Relaxed structures from a DFT study of hexafluoroacetylacetone (enol) adsorbed on amorphous SiO2 with 2.1 OSiMe3 and 2.1 OH per nm²

They can include metastable forms and reference structures, such as a clean host or a free molecule. Learned potentials proposed many of the starting structures, and made any amorphous part.

A slab (C14F6H38O62Si32), relaxed in r2SCAN+rVV10 with the first 34 atoms held:
152
Lattice="12.0481 0 0 -0.1842 12.0409 0 0 0 35" pbc="T T F"
H 6.495 8.504 5
H 1.397 2.37 5.221
H 5.891 4.253 5.189
H 11.44 11.547 5.236
O 0.269 11.591 5.618
O 0.771 2.226 5.933
O 8.161 3.645 6.092
H 10.633 4.226 6.212
Si 6.606 3.958 6.436
Si 6.571 8.685 6.449
Si 0.771 0.764 6.654
O 7.192 10.182 6.744
H 2.94 4.14 6.884
Si 9.444 3.98 7.027
O 5.941 2.668 7.147
O 7.549 7.546 7.092
O 5.076 8.57 7.086
O 2.237 0.405 7.21
O 6.488 5.182 7.481
O 9.145 0.083 7.704
O 11.695 0.874 7.784
O 9.067 5.368 7.81
O 3.884 10.753 7.875
O 9.703 2.679 7.951
Si 7.654 6.183 7.968
Si 7.948 10.878 8
Si 3.326 0.06 8.346
Si 10.2 1.178 8.301
Si 4.285 9.267 8.312
O 8.806 9.659 8.647
O 2.967 8.441 8.835
O 6.863 11.426 9.101
O 5.329 9.28 9.562
O 2.308 11.819 9.685
Si 3.015 4.296 8.33
O 3.013 5.892 8.452
O 4.471 1.164 8.661
Si 5.363 2.515 8.664
O 4.386 3.748 8.989
O 1.81 3.592 9.159
O 7.321 6.429 9.531
Si 2.849 7.017 9.569
O 6.538 2.615 9.792
O 10.339 1.093 9.908
Si 9.205 9.477 10.214
O 1.406 6.775 10.273
O 10.681 10.023 10.506
O 11.745 3.254 10.562
O 4.14 7.019 10.568
Si 1.313 3.312 10.679
O 9.01 7.965 10.712
Si 7.104 11.481 10.699
O 9.047 3.17 10.769
Si 10.459 2.356 10.93
Si 4.966 8.39 10.905
Si 7.61 2.44 10.996
Si 7.667 7.082 10.961
Si 2.013 0.287 11.143
O 7.929 0.857 11.085
O 8.182 10.362 11.102
O 1.983 1.921 11.223
O 0.324 11.827 11.388
O 6.413 7.992 11.489
O 1.709 4.575 11.647
Si 1.173 6.119 11.748
O 5.845 11.261 11.689
O 3.964 9.239 11.843
Si 11.399 10.626 11.825
O 7.962 6.029 12.137
O 2.767 11.613 12.268
O 10.706 1.85 12.435
O 11.715 6.129 12.352
O 0.217 9.385 12.392
O 7.112 2.806 12.495
O 1.95 7.201 12.697
Si 3.369 10.26 12.944
O 10.306 11.282 12.862
Si 5.952 11.245 13.332
Si 1.151 8.47 13.361
Si 10.282 0.743 13.528
H 8.037 10.417 13.463
H 4.549 3.916 13.621
Si 8.278 6.385 13.709
O 6.2 0.721 13.838
Si 7.32 1.878 13.832
O 9.733 7.109 13.776
O 7.161 10.285 13.848
O 8.736 1.089 13.909
Si 11.237 6.547 13.876
O 2.289 9.492 13.885
O 4.585 10.647 13.93
H 7.147 8.322 14.08
H 5.366 5.35 14.262
O 7.16 7.383 14.322
O 0.132 7.789 14.41
C 4.764 4.48 14.533
O 8.41 5.071 14.6
H 7.807 4.317 14.683
O 11.18 0.842 14.846
H 3.813 4.857 14.917
O 11.416 5.301 14.854
O 7.029 2.828 15.099
H 10.827 9.724 15.151
H 4.15 1.424 15.373
H 1.555 11.198 15.471
Si 5.593 3.398 15.799
F 2.684 7.185 15.806
H 9.393 10.432 15.9
C 10.475 10.305 16.004
H 1.039 3.139 16.082
H 1.775 0.75 16.237
Si 11.334 11.943 16.188
C 4.491 1.975 16.252
H 9.881 3.092 16.344
H 6.209 7.637 16.276
C 1.136 11.799 16.28
O 5.271 7.302 16.358
H 1.898 4.639 16.453
Si 11.495 4.969 16.482
C 1.035 4.026 16.722
F 7.133 11.92 16.653
H 3.609 2.367 16.768
C 4.522 8.273 16.799
O 7.212 8.939 16.821
H 4.986 1.273 16.924
H 9.119 4.573 16.916
C 3.073 7.838 16.908
H 10.634 9.693 16.897
C 10.019 3.965 16.985
H 6.814 5.139 17.058
H 0.208 7.263 17.093
F 2.253 8.873 17.1
C 4.953 9.505 17.188
C 6.362 9.746 17.192
H 1.437 11.339 17.224
C 6.141 4.319 17.313
H 10.514 7.084 17.277
C 11.474 6.579 17.421
H 4.248 10.252 17.518
C 10.905 0.756 17.719
H 9.846 1.009 17.657
C 6.873 11.111 17.698
H 1.164 3.7 17.758
H 5.282 4.742 17.839
H 11.463 1.671 17.92
F 2.931 6.994 17.947
H 6.667 3.649 17.998
H 10.121 3.618 18.016
F 7.999 10.966 18.395
H 11.597 6.406 18.493
F 5.975 11.735 18.48
H 11.036 0.087 18.575

A slab (C14F6H38O62Si32), relaxed in r2SCAN+rVV10 with the first 34 atoms held:
152
Lattice="12.0481 0 0 -0.1842 12.0409 0 0 0 35" pbc="T T F"
H 6.495 8.504 5
H 1.397 2.37 5.221
H 5.891 4.253 5.189
H 11.44 11.547 5.236
O 0.269 11.591 5.618
O 0.771 2.226 5.933
O 8.161 3.645 6.092
H 10.633 4.226 6.212
Si 6.606 3.958 6.436
Si 6.571 8.685 6.449
Si 0.771 0.764 6.654
O 7.192 10.182 6.744
H 2.94 4.14 6.884
Si 9.444 3.98 7.027
O 5.941 2.668 7.147
O 7.549 7.546 7.092
O 5.076 8.57 7.086
O 2.237 0.405 7.21
O 6.488 5.182 7.481
O 9.145 0.083 7.704
O 11.695 0.874 7.784
O 9.067 5.368 7.81
O 3.884 10.753 7.875
O 9.703 2.679 7.951
Si 7.654 6.183 7.968
Si 7.948 10.878 8
Si 3.326 0.06 8.346
Si 10.2 1.178 8.301
Si 4.285 9.267 8.312
O 8.806 9.659 8.647
O 2.967 8.441 8.835
O 6.863 11.426 9.101
O 5.329 9.28 9.562
O 2.308 11.819 9.685
Si 3.017 4.297 8.33
O 3.023 5.893 8.46
O 4.473 1.161 8.659
Si 5.364 2.513 8.665
O 4.385 3.744 8.99
O 1.806 3.598 9.152
O 7.305 6.46 9.517
Si 2.847 7.019 9.574
O 6.54 2.611 9.79
O 10.341 1.103 9.905
Si 9.188 9.482 10.218
O 1.402 6.775 10.273
O 10.657 10.043 10.498
O 11.741 3.27 10.558
O 4.13 7.032 10.583
Si 1.309 3.318 10.672
O 9.006 7.971 10.729
Si 7.093 11.493 10.701
O 9.042 3.174 10.784
Si 10.458 2.365 10.931
Si 4.97 8.395 10.917
Si 7.607 2.436 11
Si 7.67 7.075 10.956
Si 1.999 0.296 11.132
O 7.949 0.856 11.071
O 8.147 10.347 11.111
O 1.98 1.929 11.215
O 0.304 11.849 11.351
O 6.405 7.953 11.526
O 1.72 4.576 11.641
Si 1.174 6.114 11.747
O 5.829 11.312 11.692
Si 11.4 10.64 11.803
O 3.991 9.256 11.868
O 7.99 5.945 12.043
O 0.241 9.396 12.327
O 2.732 11.611 12.259
O 10.727 1.844 12.425
O 11.719 6.1 12.36
O 7.074 2.778 12.492
O 1.934 7.204 12.698
O 10.332 11.277 12.87
Si 3.353 10.276 12.952
Si 1.134 8.488 13.334
H 7.899 10.224 13.288
Si 5.922 11.277 13.339
Si 10.298 0.743 13.52
Si 8.411 5.944 13.616
Si 7.343 1.878 13.836
O 9.703 6.919 13.816
O 7.11 10.295 13.838
O 6.206 0.738 13.886
O 8.752 1.081 13.888
H 4.282 3.067 13.861
Si 11.266 6.519 13.89
O 2.269 9.5 13.879
O 4.533 10.737 13.939
O 8.875 4.481 14.086
H 4.922 4.702 14.057
H 6.49 7.026 14.186
O 0.073 7.841 14.366
O 7.18 6.456 14.538
C 4.501 3.848 14.594
H 8.28 4.015 14.699
O 11.2 0.868 14.834
O 11.598 5.336 14.911
H 3.548 4.162 15.027
O 7.113 2.802 15.144
O 5.175 8.235 15.221
H 10.954 9.761 15.258
H 1.617 11.351 15.413
F 2.871 6.928 15.508
H 6.845 8.959 15.57
Si 5.666 3.231 15.906
H 9.52 10.471 16
H 4.67 0.964 16.065
C 10.604 10.366 16.095
H 1.858 0.881 16.221
Si 11.415 12.033 16.195
H 1.021 3.122 16.258
C 1.222 11.928 16.252
H 9.836 3.28 16.413
C 4.772 8.074 16.369
O 7.429 9.111 16.353
Si 11.572 5.053 16.545
H 6.541 5.419 16.643
C 3.323 7.583 16.573
H 1.935 4.571 16.693
C 4.981 1.734 16.772
H 9.14 4.851 16.831
F 2.522 8.638 16.799
C 1.023 4.008 16.898
C 9.991 4.187 16.999
H 10.795 9.796 17.009
C 6.105 4.549 17.139
H 0.452 7.278 17.183
H 10.741 7.281 17.182
H 1.558 11.438 17.17
H 5.721 1.298 17.45
H 4.109 2.015 17.37
C 11.622 6.686 17.439
C 6.789 8.824 17.453
H 9.868 1.025 17.635
F 3.224 6.764 17.639
C 5.521 8.344 17.557
C 10.949 0.875 17.698
H 5.209 4.872 17.676
H 11.416 1.849 17.844
H 1.061 3.678 17.939
H 6.819 4.177 17.877
H 9.991 3.911 18.057
H 11.612 6.538 18.523
H 5.099 8.151 18.53
H 11.147 0.27 18.587
F 8.735 8.292 18.654
C 7.657 9.088 18.671
F 8.084 10.358 18.676
F 6.993 8.866 19.809

A slab (C14F6H38O62Si32), relaxed in r2SCAN+rVV10 with the first 34 atoms held:
152
Lattice="12.0481 0 0 -0.1842 12.0409 0 0 0 35" pbc="T T F"
H 6.495 8.504 5
H 1.397 2.37 5.221
H 5.891 4.253 5.189
H 11.44 11.547 5.236
O 0.269 11.591 5.618
O 0.771 2.226 5.933
O 8.161 3.645 6.092
H 10.633 4.226 6.212
Si 6.606 3.958 6.436
Si 6.571 8.685 6.449
Si 0.771 0.764 6.654
O 7.192 10.182 6.744
H 2.94 4.14 6.884
Si 9.444 3.98 7.027
O 5.941 2.668 7.147
O 7.549 7.546 7.092
O 5.076 8.57 7.086
O 2.237 0.405 7.21
O 6.488 5.182 7.481
O 9.145 0.083 7.704
O 11.695 0.874 7.784
O 9.067 5.368 7.81
O 3.884 10.753 7.875
O 9.703 2.679 7.951
Si 7.654 6.183 7.968
Si 7.948 10.878 8
Si 3.326 0.06 8.346
Si 10.2 1.178 8.301
Si 4.285 9.267 8.312
O 8.806 9.659 8.647
O 2.967 8.441 8.835
O 6.863 11.426 9.101
O 5.329 9.28 9.562
O 2.308 11.819 9.685
Si 3.015 4.296 8.331
O 3.02 5.892 8.459
O 4.472 1.161 8.659
Si 5.364 2.513 8.664
O 4.384 3.743 8.99
O 1.804 3.597 9.152
O 7.309 6.459 9.518
Si 2.847 7.019 9.573
O 6.54 2.609 9.789
O 10.34 1.103 9.906
Si 9.189 9.481 10.218
O 1.403 6.776 10.274
O 10.657 10.043 10.502
O 11.739 3.268 10.562
O 4.132 7.029 10.579
Si 1.307 3.317 10.673
O 9.008 7.97 10.73
Si 7.093 11.492 10.7
O 9.038 3.172 10.79
Si 10.455 2.363 10.935
Si 4.972 8.392 10.913
Si 7.603 2.434 11.003
Si 7.671 7.075 10.959
Si 2 0.296 11.133
O 7.949 0.854 11.073
O 8.147 10.346 11.11
O 1.98 1.928 11.215
O 0.306 11.848 11.356
O 6.408 7.958 11.522
O 1.718 4.576 11.641
Si 1.173 6.114 11.748
O 5.827 11.31 11.689
Si 11.397 10.643 11.808
O 3.988 9.252 11.861
O 7.989 5.952 12.052
O 0.237 9.4 12.339
O 2.737 11.612 12.259
O 10.725 1.841 12.429
O 11.719 6.102 12.362
O 7.057 2.771 12.49
O 1.934 7.204 12.699
Si 3.357 10.274 12.944
O 10.325 11.28 12.871
H 7.889 10.196 13.238
Si 1.133 8.486 13.336
Si 5.929 11.272 13.334
Si 10.285 0.744 13.524
Si 8.41 5.936 13.625
Si 7.326 1.882 13.841
H 4.297 3.171 13.775
O 9.703 6.915 13.823
O 7.128 10.299 13.823
O 6.199 0.729 13.89
O 8.742 1.094 13.891
Si 11.265 6.515 13.894
O 2.277 9.494 13.876
O 4.543 10.716 13.936
H 4.991 4.782 13.995
O 8.88 4.46 14.06
H 6.587 7.118 14.391
O 0.078 7.836 14.372
C 4.524 3.943 14.515
O 7.192 6.394 14.58
H 8.306 4.011 14.703
O 11.18 0.862 14.845
H 3.572 4.29 14.925
O 11.598 5.33 14.911
O 7.083 2.807 15.145
H 10.895 9.761 15.228
H 1.599 11.295 15.376
F 3.062 7.031 15.471
O 5.371 8.34 15.456
Si 5.625 3.282 15.861
H 6.736 9.434 15.85
H 4.6 1.018 15.975
H 1.857 0.847 16.136
C 10.588 10.349 16.093
H 9.502 10.466 16.054
H 1.095 3.15 16.243
C 1.222 11.895 16.206
Si 11.414 12.011 16.189
H 9.89 3.19 16.351
C 4.648 8.533 16.43
Si 11.564 5.017 16.539
C 3.311 7.771 16.543
O 7.079 9.972 16.61
C 4.847 1.808 16.688
H 1.944 4.631 16.701
H 6.511 5.441 16.68
F 2.298 8.634 16.723
H 9.138 4.729 16.797
C 1.053 4.028 16.893
C 10.009 4.089 16.959
H 10.821 9.761 16.985
C 6.061 4.558 17.137
H 1.577 11.434 17.131
H 3.921 2.116 17.183
H 10.648 7.2 17.23
H 0.36 7.258 17.227
H 5.507 1.393 17.452
C 11.551 6.631 17.47
C 4.958 9.401 17.522
C 6.165 10.028 17.542
F 3.339 6.956 17.619
C 11 0.846 17.716
H 9.922 1.018 17.683
H 5.159 4.87 17.671
H 11.493 1.807 17.86
H 1.097 3.69 17.931
H 6.758 4.15 17.872
H 10.007 3.791 18.01
H 4.269 9.525 18.343
F 7.188 11.998 18.334
H 11.552 6.455 18.549
H 11.21 0.226 18.592
C 6.634 10.848 18.73
F 7.563 10.162 19.416
F 5.627 11.129 19.563

A slab (C14F6H38O62Si32), relaxed in r2SCAN+rVV10 with the first 34 atoms held:
152
Lattice="12.0481 0 0 -0.1842 12.0409 0 0 0 35" pbc="T T F"
H 6.495 8.504 5
H 1.397 2.37 5.221
H 5.891 4.253 5.189
H 11.44 11.547 5.236
O 0.269 11.591 5.618
O 0.771 2.226 5.933
O 8.161 3.645 6.092
H 10.633 4.226 6.212
Si 6.606 3.958 6.436
Si 6.571 8.685 6.449
Si 0.771 0.764 6.654
O 7.192 10.182 6.744
H 2.94 4.14 6.884
Si 9.444 3.98 7.027
O 5.941 2.668 7.147
O 7.549 7.546 7.092
O 5.076 8.57 7.086
O 2.237 0.405 7.21
O 6.488 5.182 7.481
O 9.145 0.083 7.704
O 11.695 0.874 7.784
O 9.067 5.368 7.81
O 3.884 10.753 7.875
O 9.703 2.679 7.951
Si 7.654 6.183 7.968
Si 7.948 10.878 8
Si 3.326 0.06 8.346
Si 10.2 1.178 8.301
Si 4.285 9.267 8.312
O 8.806 9.659 8.647
O 2.967 8.441 8.835
O 6.863 11.426 9.101
O 5.329 9.28 9.562
O 2.308 11.819 9.685
Si 3.02 4.296 8.329
O 3.034 5.892 8.447
O 4.471 1.162 8.66
Si 5.364 2.51 8.661
O 4.386 3.741 8.993
O 1.81 3.601 9.158
O 7.325 6.416 9.538
Si 2.854 7.015 9.563
O 6.547 2.608 9.776
O 10.342 1.093 9.908
Si 9.205 9.471 10.212
O 1.404 6.766 10.25
O 10.686 10.009 10.499
O 11.741 3.26 10.559
O 4.134 7.025 10.575
Si 1.309 3.314 10.674
O 9.016 7.954 10.705
Si 7.107 11.468 10.71
O 9.049 3.167 10.77
Si 10.461 2.354 10.932
Si 4.963 8.397 10.906
Si 7.612 2.432 10.981
Si 7.666 7.089 10.962
Si 2.002 0.287 11.137
O 7.929 0.852 11.089
O 8.179 10.345 11.092
O 1.972 1.922 11.22
O 0.32 11.814 11.373
O 6.411 7.997 11.482
O 1.706 4.577 11.646
Si 1.172 6.123 11.728
O 5.858 11.251 11.718
O 3.969 9.249 11.848
Si 11.384 10.625 11.82
O 7.951 6.06 12.171
O 11.714 6.144 12.331
O 2.751 11.62 12.265
O 10.716 1.853 12.439
O 0.184 9.381 12.42
O 7.092 2.822 12.467
O 1.95 7.207 12.672
O 10.299 11.297 12.839
Si 3.364 10.273 12.943
H 4.499 3.896 13.394
Si 1.15 8.468 13.354
Si 5.95 11.267 13.366
Si 10.255 0.739 13.515
Si 8.295 6.432 13.723
Si 7.308 1.917 13.815
O 9.767 7.112 13.804
H 7.248 9.475 13.804
O 6.202 0.751 13.854
O 8.741 1.174 13.927
H 5.384 5.329 13.927
Si 11.263 6.532 13.869
O 2.287 9.488 13.873
O 4.552 10.696 13.936
O 7.19 10.433 13.969
O 7.208 7.556 14.197
C 4.737 4.514 14.264
O 0.174 7.752 14.427
H 3.803 4.968 14.607
H 7.814 4.371 14.714
O 8.383 5.157 14.681
O 11.152 0.796 14.847
O 11.434 5.253 14.803
H 10.678 9.646 15.049
O 6.989 2.909 15.053
H 7.159 7.754 15.145
H 3.91 1.667 15.234
H 1.455 11.134 15.363
H 0.74 2.655 15.553
Si 5.512 3.509 15.626
H 9.252 10.435 15.705
H 1.929 3.932 15.819
C 10.313 10.237 15.889
C 4.415 2.088 16.106
Si 11.252 11.829 16.14
C 1.024 3.471 16.222
Si 11.704 4.723 16.348
C 1.036 11.564 16.273
H 9.833 3.12 16.391
H 6.275 10.362 16.442
H 1.735 0.467 16.466
H 4.975 1.282 16.577
O 6.922 8.831 16.639
H 3.648 2.425 16.807
H 6.624 5.394 16.753
H 10.406 9.618 16.786
O 6.182 11.263 16.87
C 10.145 3.962 17.013
H 9.328 4.682 17.021
H 1.154 6.573 17.026
C 5.958 4.589 17.071
F 8.882 7.093 17.089
H 1.269 10.88 17.093
H 1.272 3.042 17.196
C 0.205 6.172 17.387
H 11.525 6.985 17.361
H 5.061 5.044 17.499
H 9.783 0.931 17.599
C 10.818 0.603 17.697
C 7.612 8.999 17.652
F 7.382 1.551 17.871
H 6.464 4.029 17.86
C 6.911 11.26 17.949
H 11.415 1.478 17.956
H 10.294 3.594 18.031
C 8.452 7.803 18.132
H 0.338 5.876 18.431
C 7.647 10.204 18.403
H 10.694 11.94 18.532
C 7.038 0.548 18.685
F 7.698 7.006 18.905
F 9.514 8.19 18.854
F 5.791 0.776 19.121
H 8.253 10.297 19.289
F 7.857 0.559 19.74

A slab (C9H36O60Si32), relaxed in r2SCAN+rVV10 with the first 34 atoms held:
137
Lattice="12.0481 0 0 -0.1842 12.0409 0 0 0 31" pbc="T T F"
H 6.495 8.504 5
H 1.397 2.37 5.221
H 5.891 4.253 5.189
H 11.44 11.547 5.236
O 0.269 11.591 5.618
O 0.771 2.226 5.933
O 8.161 3.645 6.092
H 10.633 4.226 6.212
Si 6.606 3.958 6.436
Si 6.571 8.685 6.449
Si 0.771 0.764 6.654
O 7.192 10.182 6.744
H 2.94 4.14 6.884
Si 9.444 3.98 7.027
O 5.941 2.668 7.147
O 7.549 7.546 7.092
O 5.076 8.57 7.086
O 2.237 0.405 7.21
O 6.488 5.182 7.481
O 9.145 0.083 7.704
O 11.695 0.874 7.784
O 9.067 5.368 7.81
O 3.884 10.753 7.875
O 9.703 2.679 7.951
Si 7.654 6.183 7.968
Si 7.948 10.878 8
Si 3.326 0.06 8.346
Si 10.2 1.178 8.301
Si 4.285 9.267 8.312
O 8.806 9.659 8.647
O 2.967 8.441 8.835
O 6.863 11.426 9.101
O 5.329 9.28 9.562
O 2.308 11.819 9.685
Si 3.015 4.296 8.332
O 3.021 5.893 8.454
O 4.473 1.162 8.66
Si 5.365 2.513 8.666
O 4.384 3.743 8.991
O 1.805 3.603 9.163
O 7.317 6.44 9.528
Si 2.855 7.018 9.571
O 6.537 2.612 9.798
O 10.337 1.093 9.907
Si 9.203 9.471 10.21
O 1.414 6.782 10.276
O 10.683 10.018 10.468
O 11.738 3.253 10.568
O 4.143 7.023 10.572
Si 1.306 3.317 10.681
O 9.01 7.963 10.721
Si 7.102 11.476 10.701
O 9.043 3.162 10.793
Si 10.457 2.348 10.938
Si 4.967 8.395 10.91
Si 7.606 2.429 11.005
Si 7.666 7.078 10.965
Si 2.01 0.294 11.138
O 7.937 0.849 11.079
O 8.178 10.352 11.103
O 1.983 1.928 11.222
O 0.318 11.837 11.361
O 6.412 7.986 11.505
O 1.694 4.58 11.654
Si 1.166 6.127 11.746
O 5.846 11.265 11.697
O 3.961 9.244 11.847
Si 11.41 10.617 11.78
O 7.963 6.003 12.117
O 11.699 6.164 12.323
O 0.249 9.378 12.317
O 2.756 11.619 12.264
O 10.72 1.823 12.436
O 7.095 2.77 12.508
O 1.941 7.193 12.716
O 10.309 11.243 12.82
Si 3.357 10.268 12.946
Si 1.141 8.486 13.338
H 7.957 10.245 13.325
Si 5.946 11.221 13.344
Si 10.284 0.693 13.501
Si 8.306 6.234 13.705
Si 7.333 1.842 13.839
H 4.269 3.361 13.763
O 9.711 7.054 13.795
O 7.138 10.235 13.836
O 6.21 0.69 13.88
O 8.744 1.047 13.889
H 5.223 4.844 13.898
Si 11.242 6.564 13.858
O 2.268 9.506 13.88
O 4.563 10.657 13.934
H 6.981 7.993 14.218
O 8.597 4.846 14.437
O 7.129 7.067 14.443
O 0.088 7.847 14.382
C 4.64 4.113 14.464
H 7.944 4.19 14.728
O 11.181 0.742 14.825
O 11.531 5.33 14.823
H 3.774 4.642 14.872
O 7.085 2.779 15.13
H 10.517 9.669 15.22
H 0.445 2.632 15.728
H 9.05 10.507 15.743
Si 5.654 3.358 15.83
H 1.856 3.682 15.839
H 1.255 10.943 15.798
H 4.469 1.186 15.909
C 10.095 10.308 15.998
Si 11.057 11.885 16.235
C 0.907 3.426 16.317
Si 11.842 4.913 16.396
C 4.778 1.935 16.641
H 6.663 5.49 16.566
C 0.801 11.55 16.585
H 1.553 0.44 16.659
H 9.694 3.737 16.731
H 1.587 6.594 16.729
H 10.095 9.731 16.927
C 6.2 4.633 17.06
H 3.883 2.289 17.157
C 10.225 4.545 17.237
H 9.576 5.424 17.216
C 0.657 6.333 17.241
H 9.427 1.125 17.316
H 1.129 3.033 17.312
H 0.033 7.229 17.259
H 5.417 1.443 17.379
H 0.92 11.009 17.527
C 10.451 0.852 17.584
H 5.343 5.003 17.628
H 11.001 1.774 17.78
H 6.919 4.216 17.77
H 10.374 4.259 18.282
H 0.905 6.075 18.273
H 10.41 0.281 18.515
